Relaxed crystal structures

RbAgPSe3 (C2/m), relaxed in r2SCAN+rVV10:
{"group": "C2/m", "cell": {"a": 12.206, "b": 7.279, "c": 8.275, "beta": 115.38}, "sites": [["Rb", "4i", 0.1969, 0, 0.7331], ["Ag", "4g", 0, 0.2341, 0], ["P", "4i", 0.4772, 0, 0.351], ["Se", "4i", 0.2835, 0, 0.1959], ["Se", "8j", 0.073, 0.2492, 0.3284]]}

Rb2AgVSe4 (Fddd), relaxed in r2SCAN+rVV10:
{"group": "Fddd", "origin": 2, "cell": {"a": 5.91, "b": 13.582, "c": 24.129}, "sites": [["V", "8a", 0.125, 0.125, 0.125], ["Ag", "8b", 0.125, 0.125, 0.625], ["Rb", "16g", 0.125, 0.125, 0.4465], ["Se", "32h", 0.9135, 0.2261, 0.1817]]}

Rb2AgVSe4 (Fddd), no spin, relaxed in r2SCAN+rVV10:
{"group": "Fddd", "origin": 2, "cell": {"a": 5.969, "b": 13.647, "c": 23.664}, "sites": [["Ag", "8a", 0.125, 0.125, 0.125], ["V", "8b", 0.125, 0.125, 0.625], ["Rb", "16g", 0.125, 0.125, 0.4427], ["Se", "32h", 0.8343, 0.2254, 0.1828]]}

RbAgSe (P4/nmm), relaxed in r2SCAN+rVV10:
{"group": "P4/nmm", "origin": 2, "cell": {"a": 4.584, "c": 7.833}, "sites": [["Ag", "2a", 0.75, 0.25, 0], ["Se", "2c", 0.25, 0.25, 0.2038], ["Rb", "2c", 0.25, 0.25, 0.6588]]}

RbAgBi2Se4 (R-3m), relaxed in r2SCAN+rVV10:
{"group": "R-3m", "cell": {"a": 4.221, "c": 43.356}, "sites": [["Ag", "3a", 0, 0, 0], ["Rb", "3b", 0, 0, 0.5], ["Bi", "6c", 0, 0, 0.2593], ["Se", "6c", 0, 0, 0.1121], ["Se", "6c", 0, 0, 0.3682]]}

RbLa2AgSe4 (R-3m), relaxed in r2SCAN+rVV10:
{"group": "R-3m", "cell": {"a": 4.413, "c": 42.048}, "sites": [["Ag", "3a", 0, 0, 0], ["Rb", "3b", 0, 0, 0.5], ["La", "6c", 0, 0, 0.2609], ["Se", "6c", 0, 0, 0.1112], ["Se", "6c", 0, 0, 0.368]]}

RbAgBi2Se4 (Cmc21), relaxed in r2SCAN+rVV10:
{"group": "Cmc2_1", "cell": {"a": 4.275, "b": 14.32, "c": 15.414}, "sites": [["Rb", "4a", 0, 0.8722, 0.25], ["Ag", "4a", 0, 0.1454, 0.2034], ["Bi", "4a", 0, 0.3338, 0.5297], ["Bi", "4a", 0, 0.3992, 0.9134], ["Se", "4a", 0, 0.2394, 0.3749], ["Se", "4a", 0, 0.2836, 0.0916], ["Se", "4a", 0, 0.5523, 0.241], ["Se", "4a", 0, 0.029, -0.0335]]}

RbAgBi2Se4 (R3m), relaxed in r2SCAN+rVV10:
{"group": "R3m", "cell": {"a": 4.25, "c": 45.239}, "sites": [["Rb", "3a", 0, 0, 0.2808], ["Ag", "3a", 0, 0, 0.1026], ["Bi", "3a", 0, 0, 0.7039], ["Bi", "3a", 0, 0, 0.8601], ["Se", "3a", 0, 0, 0.002], ["Se", "3a", 0, 0, 0.4089], ["Se", "3a", 0, 0, 0.1588], ["Se", "3a", 0, 0, 0.5642]]}
